Relaxed structures: Fm-3m Pt(111) on P63/mmc Pt2B(0001)

13 cells of Pt(111) on 12 of Pt2B(0001), with [3-41] along [1-100]; the film is strained by +0.9% and +0.9% in the plane and −1.1% along its normal. The learned potential PET-MAD placed the film on the substrate, for up to three pairs of terminations. DFT then relaxed up to 6 Å on each side of the interface, with the rest of the substrate held and the rest of the film rigid, and the same atoms of each slab alone.

The interface (B36Pt150), relaxed in r2SCAN+rVV10:
186
Lattice="0 10.1265 0 -8.7698 -5.0633 0 0 0 40.32" pbc="T T F"
Pt -8.768 -3.38 6.799
Pt -7.306 -0.848 6.799
Pt -4.383 -0.848 6.799
Pt -8.768 1.683 6.799
Pt -5.845 1.683 6.799
Pt -2.921 1.683 6.799
Pt -7.306 4.215 6.799
Pt -4.383 4.215 6.799
Pt -1.46 4.215 6.799
Pt -5.845 6.746 6.799
Pt -2.921 6.746 6.799
Pt -1.46 9.278 6.799
B -8.765 -1.689 8.141
B -5.842 -1.689 8.141
B -7.303 0.843 8.141
B -4.38 0.843 8.141
B -1.457 0.843 8.141
B -8.765 3.375 8.141
B -5.842 3.375 8.141
B -2.918 3.375 8.141
B -7.303 5.906 8.141
B -4.38 5.906 8.141
B -1.457 5.906 8.141
B -2.918 8.438 8.141
Pt -8.766 -3.373 9.594
Pt -5.843 -3.373 9.594
Pt -7.305 -0.841 9.594
Pt -4.381 -0.841 9.594
Pt -1.458 -0.841 9.594
Pt -8.766 1.691 9.594
Pt -5.843 1.691 9.594
Pt -2.92 1.691 9.594
Pt -7.305 4.222 9.594
Pt -4.381 4.222 9.594
Pt -1.458 4.222 9.594
Pt -2.92 6.754 9.594
Pt -7.308 -4.219 11.968
Pt -5.846 -1.688 11.968
Pt -2.923 -1.688 11.968
Pt -7.308 0.844 11.968
Pt -4.385 0.844 11.968
Pt -1.462 0.844 11.968
Pt -5.846 3.375 11.968
Pt -2.923 3.375 11.968
Pt 0 3.375 11.968
Pt -4.385 5.907 11.968
Pt -1.462 5.907 11.968
Pt 0 8.439 11.968
B -5.846 -3.376 13.354
B -7.308 -0.844 13.354
B -4.385 -0.844 13.354
B -1.462 -0.844 13.354
B -5.846 1.688 13.354
B -2.923 1.688 13.354
B 0 1.688 13.354
B -7.308 4.219 13.354
B -4.385 4.219 13.354
B -1.462 4.219 13.354
B -2.923 6.751 13.354
B 0 6.751 13.354
Pt -7.308 -4.219 14.741
Pt -5.846 -1.688 14.741
Pt -2.923 -1.688 14.741
Pt -7.308 0.844 14.741
Pt -4.385 0.844 14.741
Pt -1.462 0.844 14.741
Pt -5.846 3.375 14.741
Pt -2.923 3.375 14.741
Pt 0 3.375 14.741
Pt -4.385 5.907 14.741
Pt -1.462 5.907 14.741
Pt 0 8.439 14.741
Pt -7.278 -0.837 17.103
Pt -4.351 -0.839 17.127
Pt -8.752 1.683 17.119
Pt -5.81 1.695 17.129
Pt -2.915 1.703 17.12
Pt -0.005 1.67 17.104
Pt -7.312 4.19 17.13
Pt -4.397 4.235 17.133
Pt -1.468 4.239 17.104
Pt -5.848 6.743 17.119
Pt -2.923 6.762 17.13
Pt -1.461 9.265 17.131
B -8.758 -1.69 18.43
B -5.827 -1.674 18.473
B -1.442 0.827 18.484
B -7.285 0.866 18.481
B -4.357 0.857 18.501
B -8.767 3.358 18.509
B -5.835 3.378 18.509
B -2.933 3.381 18.483
B -7.288 5.88 18.473
B -4.391 5.917 18.497
B -1.474 5.906 18.488
B -2.92 8.439 18.527
Pt -8.709 -3.375 19.827
Pt -7.332 -0.812 19.826
Pt -1.458 4.173 19.833
Pt -5.846 -3.323 19.863
Pt -4.397 -0.797 19.883
Pt -5.842 1.7 19.896
Pt -2.865 1.673 19.871
Pt -7.29 4.209 19.892
Pt -4.371 4.218 19.904
Pt -2.955 6.735 19.889
Pt -0.04 6.716 19.864
Pt -1.435 9.269 19.889
Pt -2.879 8.379 22.237
Pt -5.571 -2.495 22.333
Pt -4.947 0.203 22.301
Pt -2.196 0.947 22.319
Pt -6.986 2.166 22.276
Pt -4.234 2.874 22.26
Pt -6.221 4.915 22.265
Pt -3.54 5.618 22.289
Pt -0.888 6.426 22.33
Pt -0.162 9.187 22.286
Pt -8.265 -3.283 22.369
Pt -7.634 -0.572 22.375
Pt -1.528 3.67 22.368
Pt -1.756 -0.599 24.547
Pt -5.812 3.31 24.535
Pt -2.459 6.811 24.549
Pt -7.152 -2.14 24.604
Pt -4.448 -1.352 24.552
Pt -6.476 0.604 24.571
Pt -3.785 1.371 24.558
Pt -1.095 2.132 24.601
Pt -8.507 2.526 24.561
Pt -3.141 4.081 24.565
Pt -0.426 4.87 24.603
Pt -7.821 5.24 24.567
Pt -5.144 6.031 24.561
Pt -6.729 -3.713 26.802
Pt -8.75 -1.762 26.811
Pt -6.039 -0.974 26.801
Pt -3.344 -0.203 26.79
Pt -0.654 0.562 26.797
Pt -8.074 0.964 26.803
Pt -5.372 1.749 26.793
Pt -2.683 2.524 26.803
Pt -7.404 3.682 26.791
Pt -4.714 4.47 26.791
Pt -2.019 5.251 26.799
Pt -4.032 7.202 26.789
Pt -1.336 7.967 26.787
Pt -8.313 -3.329 29.009
Pt -5.614 -2.55 29.009
Pt -7.638 -0.603 29.009
Pt -4.94 0.176 29.009
Pt -2.241 0.955 29.009
Pt -6.964 2.124 29.009
Pt -4.265 2.903 29.009
Pt -1.567 3.682 29.009
Pt -6.289 4.85 29.009
Pt -3.591 5.629 29.009
Pt -0.892 6.408 29.009
Pt -2.916 8.355 29.009
Pt -0.218 9.134 29.009
Pt -7.191 -2.162 31.231
Pt -4.493 -1.383 31.231
Pt -1.794 -0.604 31.231
Pt -6.517 0.565 31.231
Pt -3.818 1.344 31.231
Pt -1.12 2.123 31.231
Pt -8.54 2.512 31.231
Pt -5.842 3.291 31.231
Pt -3.144 4.07 31.231
Pt -0.445 4.849 31.231
Pt -7.866 5.238 31.231
Pt -5.168 6.018 31.231
Pt -2.469 6.796 31.231
Pt -6.747 -3.72 33.493
Pt -6.072 -0.994 33.493
Pt -3.374 -0.215 33.493
Pt -0.675 0.564 33.493
Pt -8.096 0.954 33.493
Pt -5.397 1.733 33.493
Pt -2.699 2.512 33.493
Pt -0.001 3.291 33.493
Pt -7.421 3.68 33.493
Pt -4.723 4.459 33.493
Pt -2.024 5.238 33.493
Pt -4.048 7.185 33.493
Pt -1.35 7.965 33.493

The strained slab of Fm-3m Pt(111) alone (Pt78), relaxed in r2SCAN+rVV10:
78
Lattice="0 10.1265 0 -8.7698 -5.0633 0 0 0 25.6" pbc="T T F"
Pt -8.289 -3.317 7.204
Pt -5.59 -2.538 7.204
Pt -7.614 -0.59 7.204
Pt -4.916 0.189 7.204
Pt -2.217 0.968 7.204
Pt -6.939 2.136 7.204
Pt -4.241 2.915 7.204
Pt -1.543 3.694 7.204
Pt -6.265 4.863 7.204
Pt -3.567 5.641 7.204
Pt -0.868 6.42 7.204
Pt -2.892 8.368 7.204
Pt -0.194 9.147 7.204
Pt -7.163 -2.151 9.467
Pt -4.465 -1.372 9.467
Pt -1.766 -0.593 9.467
Pt -6.489 0.575 9.467
Pt -3.79 1.354 9.467
Pt -1.092 2.133 9.467
Pt -8.512 2.523 9.467
Pt -5.814 3.302 9.467
Pt -3.116 4.08 9.467
Pt -0.417 4.859 9.467
Pt -7.838 5.249 9.467
Pt -5.139 6.028 9.467
Pt -2.441 6.807 9.467
Pt -6.713 -3.71 11.69
Pt -8.737 -1.762 11.69
Pt -6.038 -0.983 11.69
Pt -3.34 -0.204 11.69
Pt -0.642 0.575 11.69
Pt -8.062 0.964 11.69
Pt -5.364 1.743 11.69
Pt -2.666 2.522 11.69
Pt -7.388 3.69 11.69
Pt -4.689 4.469 11.69
Pt -1.991 5.248 11.69
Pt -4.015 7.196 11.69
Pt -1.316 7.975 11.69
Pt -8.286 -3.32 13.911
Pt -5.587 -2.541 13.911
Pt -7.611 -0.594 13.911
Pt -4.912 0.185 13.911
Pt -2.214 0.964 13.911
Pt -6.936 2.132 13.911
Pt -4.238 2.911 13.911
Pt -1.54 3.69 13.911
Pt -6.262 4.859 13.911
Pt -3.563 5.638 13.911
Pt -0.865 6.417 13.911
Pt -2.889 8.364 13.911
Pt -0.19 9.143 13.911
Pt -7.164 -2.153 16.133
Pt -4.466 -1.374 16.133
Pt -1.767 -0.595 16.133
Pt -6.489 0.574 16.133
Pt -3.791 1.352 16.133
Pt -1.093 2.131 16.133
Pt -8.513 2.521 16.133
Pt -5.815 3.3 16.133
Pt -3.116 4.079 16.133
Pt -0.418 4.858 16.133
Pt -7.839 5.247 16.133
Pt -5.14 6.026 16.133
Pt -2.442 6.805 16.133
Pt -6.719 -3.711 18.396
Pt -8.743 -1.764 18.396
Pt -6.045 -0.985 18.396
Pt -3.346 -0.206 18.396
Pt -0.648 0.573 18.396
Pt -8.069 0.963 18.396
Pt -5.37 1.742 18.396
Pt -2.672 2.521 18.396
Pt -7.394 3.689 18.396
Pt -4.696 4.468 18.396
Pt -1.997 5.247 18.396
Pt -4.021 7.194 18.396
Pt -1.323 7.973 18.396
